Relaxed structures from a DFT study of interstitial C near the interface of SiO2 on 4H-SiC(11-20)

They can include metastable forms and reference structures, such as a clean host or a free molecule. Learned potentials proposed many of the starting structures, and made any amorphous part.

A periodic cell (C81H4O57Si106, charge +1, net moment 1 μB), relaxed in r2SCAN:
248
Lattice="10.6618 0 0 0 10.0772 0 0.455 0.5969 26.1351" pbc="T T T"
C 8.114 2.126 0.507
Si 2.814 0.171 0.6
C 2.835 2.091 0.574
C 4.563 7.089 0.646
Si 6.353 7.636 0.639
C 6.428 9.531 0.594
Si 8.128 0.226 0.69
Si 1.032 2.65 0.75
Si 6.341 2.737 0.748
Si 4.584 5.2 0.7
C 10.061 7.235 0.723
C 1.095 9.528 0.734
C 0.947 4.546 0.768
C 6.349 4.608 0.798
Si 9.933 5.366 0.765
Si 1.184 7.685 0.867
Si 5.457 0.163 2.138
Si 9.031 2.744 2.114
Si 0.134 0.191 2.194
C 5.472 2.05 2.243
C 0.131 2.075 2.248
Si 3.709 2.681 2.166
C 3.697 4.565 2.228
C 7.279 7.119 2.203
Si 3.731 7.727 2.228
Si 9.056 7.786 2.206
C 3.684 9.629 2.179
C 9.022 9.674 2.211
C 9.041 4.635 2.255
Si 1.927 5.18 2.274
Si 7.261 5.235 2.287
C 1.995 7.05 2.357
Si 2.812 0.181 3.725
Si 8.13 0.21 3.733
C 2.806 2.072 3.73
C 8.143 2.102 3.706
Si 6.382 7.741 3.735
C 1.036 9.629 3.741
C 6.363 9.624 3.707
Si 1.028 2.707 3.77
Si 6.361 2.691 3.764
C 1.037 4.588 3.815
C 6.362 4.581 3.801
Si 4.59 5.207 3.765
Si 9.927 5.226 3.789
C 4.614 7.107 3.76
C 9.932 7.129 3.762
Si 1.048 7.739 3.792
Si 0.122 0.23 5.249
Si 5.479 0.171 5.267
C 0.133 2.097 5.297
C 5.478 2.063 5.306
Si 3.698 2.685 5.28
Si 9.024 2.711 5.272
C 3.7 4.582 5.312
C 9.042 4.592 5.324
Si 1.927 5.217 5.348
Si 7.264 5.208 5.318
C 7.271 7.104 5.271
Si 3.719 7.732 5.294
Si 9.011 7.747 5.265
C 3.701 9.615 5.277
C 9.019 9.64 5.278
C 1.922 7.128 5.364
Si 0.878 7.892 6.699
Si 2.809 0.164 6.809
Si 8.142 0.179 6.827
C 2.814 2.048 6.828
C 8.15 2.07 6.829
Si 1.026 2.668 6.848
Si 6.372 2.674 6.845
Si 4.619 5.171 6.84
C 4.675 7.078 6.785
C 9.862 7.112 6.829
Si 6.42 7.725 6.805
C 6.371 9.608 6.817
C 0.993 9.723 6.797
C 1.049 4.561 6.884
C 6.387 4.563 6.858
Si 9.927 5.208 6.862
Si 3.946 7.714 8.341
Si 10.775 0.201 8.39
C 5.503 2.017 8.392
C 10.792 2.076 8.407
Si 3.734 2.604 8.374
Si 9.019 2.694 8.387
C 3.792 4.452 8.39
C 9.035 4.585 8.396
Si 2.017 4.943 8.44
Si 7.257 5.2 8.398
C 2.404 6.716 8.424
C 7.249 7.098 8.38
C 1.367 7.514 8.415
Si 9.002 7.733 8.396
C 3.684 9.573 8.367
C 9.015 9.618 8.383
Si 5.492 10.221 8.373
C 2.796 2.03 9.904
C 8.135 2.062 9.934
Si 6.359 2.668 9.948
C 6.384 4.558 9.944
Si 4.613 5.163 9.939
Si 9.909 5.195 9.942
C 4.643 7.071 9.927
Si 6.403 7.717 9.943
C 6.353 9.602 9.93
Si 2.791 10.218 9.933
Si 8.127 10.246 9.934
Si 1.009 2.655 9.976
C 1.028 4.544 9.965
C 9.816 7.093 9.98
C 0.977 9.688 9.975
Si 0.825 7.84 10.123
Si 3.667 2.667 11.446
Si 3.692 7.705 11.432
C 5.446 2.058 11.489
C 10.764 2.091 11.546
Si 8.995 2.692 11.489
C 3.693 4.557 11.468
C 9.035 4.575 11.478
Si 1.924 5.205 11.49
Si 7.255 5.194 11.49
C 1.898 7.111 11.46
C 7.253 7.091 11.486
Si 8.994 7.733 11.529
C 3.672 9.589 11.465
C 8.991 9.622 11.484
Si 5.44 10.242 11.471
Si 10.755 10.291 11.534
C 2.731 2.031 12.925
C 4.618 7.028 12.915
C 8.076 2.046 13.016
C 6.369 4.564 13.038
Si 4.586 5.151 13.027
Si 9.944 5.228 13.001
C 9.939 7.113 13.039
Si 6.353 7.733 12.988
C 0.986 9.621 13.04
C 6.289 9.624 13.009
Si 2.756 10.229 13.01
Si 8.065 10.228 13.021
Si 1.016 2.731 13.094
Si 6.322 2.682 13.061
C 1.079 4.627 13.067
Si 1.057 7.744 13.056
Si 3.838 7.676 14.422
Si 3.559 2.589 14.46
Si 8.965 2.731 14.47
C 9.027 4.609 14.502
Si 7.275 5.295 14.523
C 7.242 7.156 14.525
C 3.706 9.518 14.5
C 8.973 9.559 14.499
C 5.345 2.033 14.586
C 10.714 2.039 14.614
C 3.713 4.492 14.608
Si 1.983 5.323 14.628
C 2.059 7.204 14.558
Si 9.001 7.702 14.57
Si 5.433 10.217 14.608
Si 10.684 10.22 14.552
H 8.481 9.938 15.404
H 2.849 2.069 15.644
O 0.946 5.05 15.847
O 4.741 7.253 15.752
O 3.042 9.479 15.823
O 5.453 2.686 15.899
O 6.423 4.997 15.881
Si 10.001 5.309 15.95
O 9.683 6.919 15.886
O 0.544 9.46 15.898
O 6.183 9.458 15.858
O 8.438 2.333 15.985
O 0.326 2.429 16.02
Si 4.974 4.279 16.019
Si 6.276 7.811 16.004
Si 1.77 8.404 15.995
Si 9.669 2.795 16.974
O 9.584 4.416 17.246
O 4.335 4.615 17.446
O 6.929 7.471 17.449
O 1.651 7.586 17.366
O 9.67 2.044 18.364
Si 7.161 8.123 18.933
Si 4.546 4.262 19.005
Si 1.732 7.779 18.97
O 8.61 8.865 18.969
O 5.854 9.063 19.143
O 3.317 8.006 19.217
O 4.025 2.777 19.276
O 6.116 4.325 19.36
O 0.636 8.915 19.358
O 3.674 10.404 19.629
Si 9.302 2.093 19.937
O 3.726 5.281 19.924
O 1.392 6.465 19.857
Si 4.404 9.01 19.856
Si 9.835 9.194 20.004
Si 3.296 1.733 20.24
O 1.71 2.012 20.237
O 7.75 2.436 20.161
O 7.191 7.09 20.167
O 9.68 0.642 20.488
Si 6.873 3.693 20.648
O 10.154 3.19 20.755
Si 2.452 5.692 20.821
Si 0.984 2.972 21.315
O 7.75 4.857 21.326
O 1.719 4.402 21.439
O 9.722 8.368 21.378
O 4.609 8.631 21.412
Si 7.178 6.337 21.599
O 3.715 1.779 21.798
O 5.8 3.255 21.752
O 3.018 6.606 22.038
O 5.659 6.333 22.172
Si 4.418 7.353 22.383
Si 5.001 2.204 22.657
O 1.02 2.277 22.791
O 8.11 6.986 22.752
Si 8.992 8.338 22.811
O 5.909 0.921 22.966
O 8.002 9.572 23.122
Si 7.2 0.661 23.899
O 8.087 2.026 23.913
O 4.432 7.891 23.905
O 4.544 2.889 24.037
O 10.054 3.777 24.037
O 10.144 8.274 23.955
Si 0.868 3.128 24.153
O 2.232 4.021 24.337
O 7.601 4.564 24.422
Si 8.654 3.306 24.722
Si 3.65 3.672 25.107
Si 3.976 8.358 25.364
Si 10.316 8.987 25.383
O 6.485 10.476 25.363
O 4.329 5.101 25.52
Si 7.78 5.803 25.482
O 7.461 7.427 25.451
O 0.987 9.958 25.506
O 3.885 9.998 25.468
O 9.167 10.124 25.512
O 0.766 2.456 25.632
H 6.023 2.887 25.726
O 9.389 5.66 25.667
O 2.489 7.748 25.695
H 1.931 5.54 26.034

A periodic cell (C81H4O57Si106, charge +1, net moment 1 μB), relaxed in r2SCAN:
248
Lattice="10.6618 0 0 0 10.0772 0 0.455 0.5969 26.1351" pbc="T T T"
C 8.103 2.12 0.51
Si 2.801 0.166 0.606
C 2.823 2.086 0.574
C 4.555 7.085 0.646
Si 6.345 7.631 0.641
C 6.417 9.526 0.599
Si 8.117 0.22 0.696
Si 6.331 2.731 0.75
Si 4.575 5.196 0.694
C 10.053 7.23 0.727
C 1.083 9.524 0.743
Si 1.02 2.644 0.753
C 0.936 4.541 0.767
C 6.339 4.603 0.798
Si 9.924 5.362 0.765
Si 1.175 7.68 0.873
Si 5.444 0.156 2.143
Si 9.019 2.738 2.117
Si 0.121 0.183 2.206
C 5.461 2.044 2.244
Si 3.698 2.674 2.164
C 3.687 4.559 2.219
C 7.273 7.114 2.204
Si 3.722 7.722 2.229
Si 9.051 7.78 2.213
C 3.671 9.624 2.186
C 9.01 9.667 2.218
C 0.119 2.068 2.251
C 9.031 4.629 2.255
Si 1.917 5.175 2.269
Si 7.253 5.23 2.285
C 1.988 7.045 2.361
Si 2.795 0.168 3.732
Si 8.116 0.203 3.739
C 2.791 2.058 3.724
C 8.131 2.096 3.71
Si 4.583 5.21 3.746
Si 6.38 7.735 3.739
C 6.348 9.618 3.714
Si 1.012 2.695 3.777
Si 6.349 2.684 3.765
C 1.028 4.576 3.808
C 6.352 4.576 3.799
Si 9.92 5.221 3.786
C 4.607 7.111 3.763
C 9.934 7.123 3.764
Si 1.046 7.734 3.806
C 1.019 9.624 3.756
Si 0.104 0.204 5.282
Si 5.454 0.161 5.272
C 0.126 2.092 5.317
C 5.46 2.053 5.306
Si 3.68 2.68 5.258
Si 9.013 2.699 5.278
C 3.684 4.558 5.274
C 9.035 4.583 5.32
Si 1.915 5.224 5.326
Si 7.268 5.199 5.309
C 7.293 7.098 5.264
Si 3.705 7.73 5.307
Si 9.033 7.746 5.275
C 3.675 9.62 5.308
C 8.995 9.636 5.284
C 1.927 7.119 5.361
Si 4.669 5.107 6.733
C 4.765 6.959 6.686
Si 2.731 0.236 6.8
Si 8.119 0.166 6.838
C 2.783 2.127 6.821
C 8.134 2.052 6.837
Si 6.359 2.638 6.848
C 9.88 7.123 6.831
Si 6.451 7.712 6.796
Si 0.953 7.797 6.815
C 6.329 9.593 6.831
C 0.967 9.673 6.823
Si 1.004 2.731 6.859
C 6.406 4.515 6.856
C 1.032 4.631 6.88
Si 9.904 5.231 6.851
Si 10.765 0.205 8.393
C 5.427 2.034 8.395
C 10.789 2.098 8.408
Si 3.67 2.709 8.376
Si 9.011 2.693 8.386
C 9.036 4.585 8.395
C 3.735 4.721 8.391
Si 7.264 5.182 8.398
Si 1.894 5.301 8.408
Si 4.169 7.015 8.367
C 7.264 7.087 8.382
C 1.776 7.321 8.409
Si 9.028 7.736 8.39
C 2.997 8.242 8.367
C 8.999 9.62 8.384
C 3.478 9.667 8.383
Si 5.388 10.183 8.379
C 2.774 2.128 9.922
C 8.127 2.051 9.929
Si 6.352 2.64 9.948
C 6.409 4.517 9.948
C 1.036 4.633 9.941
Si 9.908 5.231 9.939
C 6.322 9.595 9.923
Si 8.112 10.241 9.926
Si 2.722 0.238 9.961
Si 0.998 2.735 9.958
Si 4.669 5.112 10.046
C 4.76 6.964 10.049
C 9.883 7.121 9.951
Si 6.452 7.713 9.963
Si 0.95 7.801 9.996
C 0.959 9.68 9.966
Si 3.704 7.72 11.434
C 3.661 9.612 11.445
C 5.44 2.06 11.495
C 10.769 2.114 11.527
Si 3.663 2.68 11.474
Si 8.996 2.698 11.48
C 3.692 4.551 11.509
C 9.047 4.583 11.472
Si 1.929 5.232 11.497
Si 7.277 5.198 11.495
C 1.928 7.126 11.456
C 7.309 7.097 11.491
Si 9.051 7.747 11.507
C 8.985 9.633 11.477
Si 5.43 10.246 11.472
Si 10.751 10.294 11.508
C 2.729 2.034 12.938
C 4.638 7.047 12.921
C 8.079 2.056 13.01
C 6.378 4.574 13.038
Si 4.599 5.169 13.049
Si 9.956 5.24 12.996
C 9.965 7.123 13.031
Si 6.378 7.741 12.984
Si 1.077 7.758 13.039
C 0.985 9.635 13.027
C 6.291 9.631 13.005
Si 2.755 10.234 13.011
Si 8.067 10.236 13.013
Si 1.015 2.739 13.088
Si 6.326 2.69 13.061
C 1.088 4.636 13.065
Si 3.853 7.689 14.427
Si 3.562 2.597 14.469
Si 8.969 2.741 14.463
C 9.037 4.62 14.497
Si 7.288 5.306 14.524
C 7.259 7.165 14.524
C 3.712 9.529 14.5
C 8.978 9.567 14.49
Si 10.688 10.228 14.541
C 5.35 2.043 14.587
C 10.714 2.047 14.608
C 3.722 4.503 14.618
Si 1.992 5.337 14.628
C 2.072 7.216 14.552
Si 9.019 7.711 14.559
Si 5.439 10.225 14.606
H 8.487 9.943 15.396
H 2.857 2.084 15.657
O 0.956 5.058 15.846
O 4.755 7.265 15.755
O 3.048 9.489 15.823
O 5.462 2.694 15.9
O 6.434 5.004 15.88
Si 10.012 5.318 15.945
O 9.698 6.929 15.878
O 0.55 9.469 15.886
O 6.194 9.468 15.855
O 8.437 2.347 15.978
O 0.325 2.438 16.015
Si 4.985 4.287 16.024
Si 6.292 7.821 16.002
Si 1.775 8.413 15.989
Si 9.667 2.805 16.969
O 9.589 4.426 17.241
O 6.943 7.477 17.446
O 1.653 7.596 17.361
O 4.347 4.624 17.451
O 9.659 2.054 18.359
Si 7.168 8.12 18.935
Si 4.551 4.268 19.01
Si 1.734 7.78 18.965
O 8.614 8.866 18.975
O 5.859 9.056 19.147
O 3.318 8.012 19.215
O 4.006 2.793 19.28
O 6.122 4.311 19.363
O 0.639 8.912 19.361
O 3.693 10.413 19.616
O 1.399 6.46 19.847
Si 9.304 2.097 19.935
O 3.745 5.299 19.927
Si 4.407 9.013 19.854
Si 9.84 9.197 20.007
Si 3.293 1.731 20.238
O 1.704 1.995 20.239
O 7.752 2.429 20.176
O 7.197 7.08 20.163
O 9.69 0.647 20.483
O 10.159 3.197 20.747
Si 6.872 3.685 20.657
Si 2.459 5.693 20.816
Si 0.986 2.969 21.31
O 7.743 4.851 21.337
O 1.735 4.393 21.424
O 9.724 8.374 21.384
O 4.602 8.637 21.412
Si 7.177 6.335 21.6
O 3.71 1.769 21.797
O 5.791 3.248 21.754
O 3.014 6.609 22.037
O 5.657 6.341 22.172
Si 4.413 7.358 22.383
Si 4.993 2.196 22.659
O 1.013 2.28 22.788
O 8.111 6.984 22.751
Si 8.99 8.337 22.814
O 5.901 0.914 22.97
O 7.996 9.568 23.126
Si 7.192 0.655 23.904
O 8.077 2.02 23.918
O 4.424 7.893 23.906
O 4.532 2.881 24.038
O 10.043 3.772 24.039
O 10.139 8.272 23.96
Si 0.858 3.125 24.154
O 2.221 4.018 24.337
O 7.591 4.559 24.423
Si 8.644 3.301 24.725
Si 3.639 3.666 25.106
Si 3.967 8.357 25.367
Si 10.308 8.983 25.39
O 6.475 10.471 25.368
O 4.321 5.096 25.515
Si 7.772 5.798 25.482
O 7.452 7.423 25.452
O 0.975 9.957 25.516
O 3.875 9.995 25.475
O 9.155 10.117 25.518
O 0.756 2.452 25.632
H 6.012 2.881 25.728
O 9.38 5.655 25.667
O 2.48 7.746 25.699
H 1.918 5.532 26.03

A periodic cell (C81H4O57Si106, charge +1, net moment 1 μB), relaxed in r2SCAN:
248
Lattice="10.6618 0 0 0 10.0772 0 0.455 0.5969 26.1351" pbc="T T T"
C 8.147 2.131 0.507
Si 2.848 0.179 0.576
C 2.863 2.101 0.562
C 4.587 7.102 0.644
Si 6.381 7.643 0.639
C 6.467 9.539 0.587
Si 8.173 0.23 0.691
Si 6.374 2.745 0.738
Si 4.606 5.213 0.69
C 10.09 7.236 0.734
Si 1.06 2.652 0.754
C 0.968 4.547 0.771
C 6.371 4.616 0.791
Si 9.957 5.369 0.768
C 1.139 9.529 0.751
Si 1.212 7.685 0.883
Si 5.505 0.173 2.115
Si 3.74 2.699 2.145
Si 9.064 2.745 2.115
C 3.723 9.643 2.145
Si 0.184 0.189 2.223
C 5.503 2.06 2.233
C 3.718 4.581 2.218
C 7.307 7.122 2.202
Si 3.751 7.739 2.227
Si 9.086 7.784 2.22
C 9.084 9.671 2.21
C 0.164 2.072 2.255
C 9.061 4.634 2.256
Si 1.941 5.182 2.28
Si 7.285 5.241 2.28
C 2.013 7.054 2.378
Si 2.857 0.21 3.672
Si 8.21 0.204 3.73
C 2.836 2.102 3.713
C 8.181 2.096 3.705
Si 6.403 2.709 3.743
Si 4.614 5.252 3.743
Si 6.417 7.747 3.738
C 6.464 9.629 3.653
Si 1.042 2.693 3.788
C 1.04 4.576 3.819
C 6.377 4.596 3.79
Si 9.93 5.221 3.8
C 4.638 7.141 3.762
C 9.936 7.127 3.788
Si 1.06 7.734 3.83
C 1.09 9.627 3.797
C 3.883 9.64 5.111
Si 5.614 0.19 5.171
Si 3.755 2.813 5.205
C 0.166 2.042 5.334
C 5.506 2.089 5.281
Si 9.04 2.685 5.287
C 9.027 4.568 5.322
C 3.718 4.659 5.282
Si 1.92 5.226 5.34
Si 7.253 5.214 5.325
C 7.252 7.113 5.305
Si 3.712 7.748 5.306
Si 9.027 7.726 5.321
C 9.043 9.622 5.318
Si 0.171 0.145 5.363
C 1.919 7.131 5.378
Si 3.331 0.522 6.52
C 8.13 2.065 6.835
C 2.89 2.241 6.77
Si 6.362 2.704 6.843
Si 6.352 7.729 6.842
C 6.348 9.624 6.798
Si 8.129 0.174 6.851
Si 1.023 2.676 6.866
C 1.019 4.565 6.879
C 6.348 4.587 6.862
Si 4.578 5.23 6.856
Si 9.882 5.174 6.872
C 9.85 7.05 6.872
C 4.568 7.13 6.857
Si 0.954 7.624 6.92
C 0.853 9.476 7.041
C 2.267 9.631 7.384
Si 5.413 0.193 8.318
C 10.778 2.038 8.413
C 5.447 2.074 8.385
Si 3.692 2.737 8.397
Si 8.994 2.677 8.399
C 3.678 4.601 8.407
C 8.995 4.558 8.409
Si 1.879 5.174 8.44
Si 7.22 5.201 8.411
C 1.864 7.046 8.447
C 7.204 7.096 8.395
Si 3.638 7.635 8.408
Si 8.976 7.708 8.412
C 3.398 9.524 8.405
C 8.915 9.602 8.428
Si 10.666 10.222 8.504
C 2.759 2.059 9.898
C 8.084 2.052 9.937
C 6.326 4.569 9.947
Si 9.876 5.193 9.949
C 4.542 7.083 9.937
C 9.87 7.09 9.946
Si 6.306 7.714 9.928
C 6.217 9.609 9.9
Si 8.026 10.238 9.943
Si 0.973 2.675 9.976
Si 6.317 2.683 9.959
C 0.989 4.553 9.971
Si 4.553 5.198 9.964
Si 0.977 7.707 9.978
C 0.931 9.606 10.008
Si 2.69 10.253 10.008
C 5.401 2.06 11.492
C 10.727 2.066 11.535
Si 3.627 2.675 11.459
Si 8.958 2.681 11.49
C 3.653 4.553 11.485
C 8.989 4.569 11.478
Si 1.884 5.196 11.512
Si 7.212 5.201 11.489
C 1.876 7.089 11.496
C 7.22 7.1 11.457
Si 3.646 7.702 11.468
Si 8.99 7.724 11.488
C 3.608 9.596 11.498
C 8.919 9.611 11.48
Si 5.366 10.248 11.478
Si 10.702 10.245 11.535
C 2.687 2.027 12.931
C 4.593 7.029 12.931
C 8.036 2.039 13.019
C 6.33 4.564 13.039
Si 4.549 5.151 13.038
Si 9.901 5.222 13.002
C 9.897 7.106 13.029
Si 6.327 7.731 12.979
C 6.239 9.622 13.002
Si 2.697 10.226 13.038
Si 8.017 10.219 13.024
Si 0.968 2.715 13.094
Si 6.284 2.682 13.063
C 1.032 4.611 13.079
Si 1.016 7.732 13.052
C 0.931 9.609 13.057
Si 3.803 7.672 14.437
Si 3.517 2.588 14.464
Si 8.925 2.723 14.475
C 8.987 4.602 14.505
Si 7.238 5.292 14.523
C 7.207 7.152 14.52
C 3.659 9.515 14.52
C 8.925 9.551 14.502
C 5.305 2.031 14.585
C 10.671 2.026 14.616
C 3.675 4.489 14.617
Si 1.942 5.317 14.636
C 2.02 7.197 14.565
Si 8.965 7.694 14.56
Si 5.388 10.214 14.608
Si 10.636 10.207 14.563
H 8.429 9.922 15.407
H 2.812 2.063 15.649
O 4.71 7.253 15.766
O 3.002 9.466 15.845
O 5.418 2.682 15.899
O 0.907 5.045 15.858
O 6.387 4.995 15.882
O 9.648 6.915 15.879
O 0.5 9.449 15.91
O 6.149 9.457 15.853
O 8.403 2.326 15.994
O 0.291 2.429 16.017
Si 4.939 4.275 16.022
Si 9.962 5.304 15.951
Si 6.248 7.809 16.002
Si 1.727 8.391 16.002
Si 9.638 2.793 16.976
O 9.544 4.413 17.25
O 6.92 7.477 17.442
O 1.62 7.571 17.375
O 4.313 4.61 17.455
O 9.662 2.043 18.368
Si 7.164 8.122 18.928
Si 4.545 4.265 19.012
Si 1.729 7.778 18.973
O 8.615 8.861 18.968
O 5.858 9.062 19.146
O 3.317 8.005 19.204
O 4.032 2.78 19.295
O 6.118 4.332 19.356
O 0.642 8.922 19.364
O 3.679 10.402 19.625
Si 4.404 9.006 19.85
Si 9.301 2.091 19.941
O 3.731 5.286 19.933
O 1.394 6.471 19.875
Si 9.839 9.194 20.004
Si 3.304 1.726 20.249
O 1.717 2.003 20.248
O 7.75 2.44 20.166
O 7.2 7.09 20.164
O 9.674 0.639 20.492
Si 6.875 3.7 20.644
O 10.159 3.182 20.762
Si 2.455 5.691 20.83
Si 0.989 2.966 21.32
O 7.757 4.86 21.325
O 1.724 4.397 21.442
O 9.739 8.365 21.38
O 4.603 8.626 21.407
Si 7.192 6.342 21.598
O 5.799 3.264 21.746
O 3.73 1.761 21.806
O 3.026 6.598 22.051
O 5.673 6.337 22.172
Si 4.427 7.35 22.382
Si 5.018 2.203 22.654
O 1.034 2.275 22.797
O 8.125 6.989 22.754
Si 9.015 8.336 22.814
O 5.941 0.931 22.963
O 8.031 9.575 23.123
Si 7.233 0.669 23.894
O 8.122 2.031 23.911
O 4.45 7.887 23.904
O 4.566 2.89 24.036
O 10.084 3.791 24.042
O 10.168 8.273 23.962
Si 0.893 3.133 24.155
O 2.254 4.029 24.331
O 7.629 4.569 24.421
Si 8.684 3.313 24.72
Si 3.673 3.683 25.098
O 7.486 7.435 25.449
Si 3.998 8.364 25.359
Si 10.345 8.986 25.392
O 3.907 10.005 25.441
O 6.521 10.484 25.361
O 4.353 5.111 25.51
Si 7.806 5.811 25.477
O 1.009 9.965 25.532
O 9.198 10.126 25.51
O 0.794 2.462 25.635
H 6.057 2.891 25.716
O 9.413 5.67 25.669
O 2.515 7.752 25.707
H 1.953 5.542 26.038

A periodic cell (C81H4O57Si106, charge +2), relaxed in r2SCAN:
248
Lattice="10.6618 0 0 0 10.0772 0 0.455 0.5969 26.1351" pbc="T T T"
C 8.096 2.117 0.502
Si 2.794 0.164 0.566
C 2.817 2.082 0.559
C 4.546 7.081 0.633
Si 6.336 7.628 0.632
C 6.412 9.522 0.591
Si 8.11 0.218 0.681
Si 1.014 2.639 0.735
Si 6.326 2.73 0.736
Si 4.567 5.193 0.681
C 10.043 7.226 0.722
C 1.078 9.518 0.724
C 0.926 4.535 0.755
C 6.331 4.602 0.789
Si 9.915 5.358 0.752
Si 1.167 7.674 0.855
Si 5.442 0.156 2.126
Si 3.693 2.675 2.143
Si 9.013 2.735 2.101
C 3.67 9.617 2.142
Si 0.111 0.178 2.181
C 5.456 2.044 2.238
C 0.113 2.061 2.239
C 3.678 4.555 2.212
C 9.021 4.625 2.246
C 7.262 7.114 2.204
Si 3.711 7.712 2.206
Si 9.038 7.776 2.203
C 9.002 9.663 2.209
Si 1.905 5.167 2.254
Si 7.243 5.229 2.274
C 1.975 7.038 2.349
Si 2.787 0.174 3.653
Si 8.111 0.202 3.724
C 2.788 2.06 3.714
C 8.128 2.093 3.705
Si 4.574 5.196 3.741
C 4.605 7.095 3.742
Si 6.372 7.736 3.735
C 1.014 9.613 3.735
C 6.344 9.621 3.711
Si 1.004 2.686 3.76
Si 6.349 2.689 3.751
C 1.011 4.565 3.798
C 6.345 4.577 3.794
Si 9.903 5.217 3.777
C 9.905 7.119 3.767
Si 1.024 7.72 3.788
Si 10.746 0.176 5.249
C 3.691 9.603 5.197
Si 5.466 0.184 5.258
C 0.122 2.062 5.308
C 5.465 2.07 5.308
Si 3.686 2.684 5.252
Si 9.011 2.702 5.266
C 3.68 4.564 5.292
C 9.014 4.587 5.316
Si 1.904 5.198 5.312
Si 7.241 5.217 5.307
C 1.914 7.099 5.332
C 7.242 7.115 5.298
Si 3.692 7.702 5.251
Si 9.013 7.732 5.291
C 8.986 9.625 5.279
Si 2.651 0.203 6.554
Si 8.151 0.182 6.828
C 2.793 2.044 6.821
C 8.137 2.073 6.835
Si 0.999 2.69 6.847
Si 6.373 2.71 6.825
Si 4.591 5.156 6.812
Si 9.896 5.21 6.848
C 4.603 7.051 6.785
C 9.896 7.107 6.844
Si 0.999 7.71 6.837
Si 6.37 7.722 6.839
C 0.955 9.61 6.813
C 6.341 9.626 6.847
C 1.014 4.569 6.857
C 6.367 4.582 6.857
C 3.436 9.258 7.92
Si 3.668 7.414 8.32
Si 10.8 0.195 8.396
Si 5.729 0.292 8.442
C 5.498 2.125 8.404
C 10.798 2.081 8.414
Si 3.683 2.68 8.381
Si 9.016 2.704 8.39
C 3.688 4.576 8.387
C 9.023 4.59 8.397
Si 1.88 5.163 8.403
Si 7.25 5.218 8.398
C 1.866 7.064 8.395
C 7.251 7.115 8.384
Si 9.031 7.738 8.391
C 9.028 9.631 8.392
C 3.933 9.95 8.855
C 8.138 2.082 9.944
Si 9.908 5.227 9.939
C 4.583 7.115 9.899
C 9.924 7.125 9.933
Si 6.384 7.731 9.927
C 2.782 2.126 9.954
Si 0.988 2.721 9.979
Si 6.371 2.726 9.982
C 1.022 4.592 9.963
C 6.371 4.602 9.951
Si 4.593 5.195 9.954
Si 1.035 7.732 9.96
C 1.035 9.639 9.953
C 6.409 9.628 9.985
Si 8.186 10.265 9.965
Si 2.714 0.297 10.218
C 5.457 2.092 11.508
C 10.783 2.096 11.541
Si 3.688 2.724 11.499
Si 9.012 2.714 11.498
C 3.704 4.593 11.49
C 9.041 4.6 11.476
Si 1.93 5.225 11.508
Si 7.265 5.229 11.498
C 1.931 7.12 11.481
C 7.28 7.124 11.461
Si 3.701 7.72 11.467
Si 9.059 7.746 11.49
C 9.03 9.633 11.498
Si 5.473 10.281 11.526
Si 10.785 10.276 11.532
C 3.7 9.617 11.575
C 4.657 7.059 12.923
C 2.749 2.055 12.959
C 8.098 2.066 13.021
C 6.388 4.591 13.043
Si 4.61 5.183 13.049
Si 9.958 5.249 13.005
C 9.961 7.131 13.027
Si 6.395 7.757 12.991
C 6.322 9.65 13.039
Si 8.1 10.248 13.041
Si 1.028 2.747 13.107
Si 6.348 2.71 13.086
C 1.09 4.64 13.073
Si 1.079 7.758 13.054
C 1.01 9.638 13.051
Si 2.77 10.256 13.112
Si 3.866 7.694 14.442
Si 3.584 2.618 14.495
Si 8.986 2.751 14.479
C 9.048 4.628 14.505
Si 7.301 5.316 14.531
C 7.273 7.173 14.525
C 9.001 9.572 14.513
C 5.372 2.056 14.609
C 10.73 2.054 14.623
C 3.736 4.519 14.62
Si 2.003 5.343 14.638
C 2.083 7.222 14.561
Si 9.03 7.715 14.568
C 3.732 9.536 14.573
Si 10.706 10.236 14.566
Si 5.466 10.237 14.651
H 8.507 9.944 15.42
H 2.871 2.091 15.673
O 4.778 7.253 15.753
O 5.461 2.711 15.921
O 6.449 5.011 15.885
O 0.968 5.059 15.852
O 9.717 6.935 15.878
O 0.594 9.486 15.899
O 3.096 9.45 15.899
O 6.221 9.465 15.883
O 0.338 2.446 16.025
O 8.45 2.352 15.986
Si 4.995 4.31 16.039
Si 10.024 5.323 15.959
Si 6.311 7.814 16.017
Si 1.792 8.401 16.023
Si 9.678 2.807 16.986
O 9.599 4.43 17.25
O 6.963 7.453 17.448
O 1.632 7.568 17.376
O 4.346 4.65 17.455
O 9.673 2.044 18.365
Si 7.172 8.106 18.94
Si 4.542 4.276 19.015
Si 1.721 7.771 18.983
O 8.61 8.864 18.972
O 5.853 9.028 19.131
O 3.302 8.017 19.213
O 3.98 2.804 19.267
O 6.114 4.309 19.36
O 0.63 8.91 19.364
O 3.718 10.418 19.607
Si 4.405 9.005 19.849
Si 9.302 2.088 19.94
O 3.74 5.31 19.93
O 1.386 6.455 19.867
Si 9.831 9.191 20.011
Si 3.288 1.728 20.226
O 1.695 1.974 20.23
O 7.748 2.424 20.157
O 7.206 7.069 20.168
O 9.679 0.638 20.493
Si 6.87 3.676 20.649
O 10.155 3.188 20.75
Si 2.452 5.683 20.826
Si 0.985 2.951 21.304
O 7.744 4.837 21.335
O 1.74 4.372 21.423
O 9.709 8.359 21.381
O 4.6 8.622 21.405
Si 7.175 6.318 21.6
O 5.793 3.233 21.746
O 3.697 1.774 21.788
O 3.007 6.596 22.049
O 5.652 6.321 22.163
Si 4.412 7.342 22.373
Si 4.984 2.189 22.647
O 1.007 2.262 22.784
O 8.101 6.967 22.761
Si 8.976 8.322 22.81
O 5.883 0.901 22.966
O 7.984 9.554 23.127
Si 7.177 0.645 23.892
O 8.063 2.01 23.911
O 4.433 7.876 23.898
O 4.529 2.879 24.028
O 10.034 3.763 24.03
O 10.129 8.258 23.955
Si 0.848 3.114 24.141
O 2.208 4.013 24.331
O 7.579 4.551 24.417
Si 8.633 3.293 24.707
Si 3.631 3.666 25.087
Si 3.959 8.349 25.345
Si 10.298 8.975 25.377
O 3.861 9.988 25.44
O 6.464 10.467 25.364
O 4.309 5.093 25.508
Si 7.765 5.796 25.467
O 7.449 7.421 25.451
O 0.97 9.945 25.501
O 9.153 10.114 25.511
O 0.747 2.443 25.623
H 6.001 2.874 25.721
O 9.372 5.651 25.657
O 2.474 7.736 25.687
H 1.907 5.527 26.018
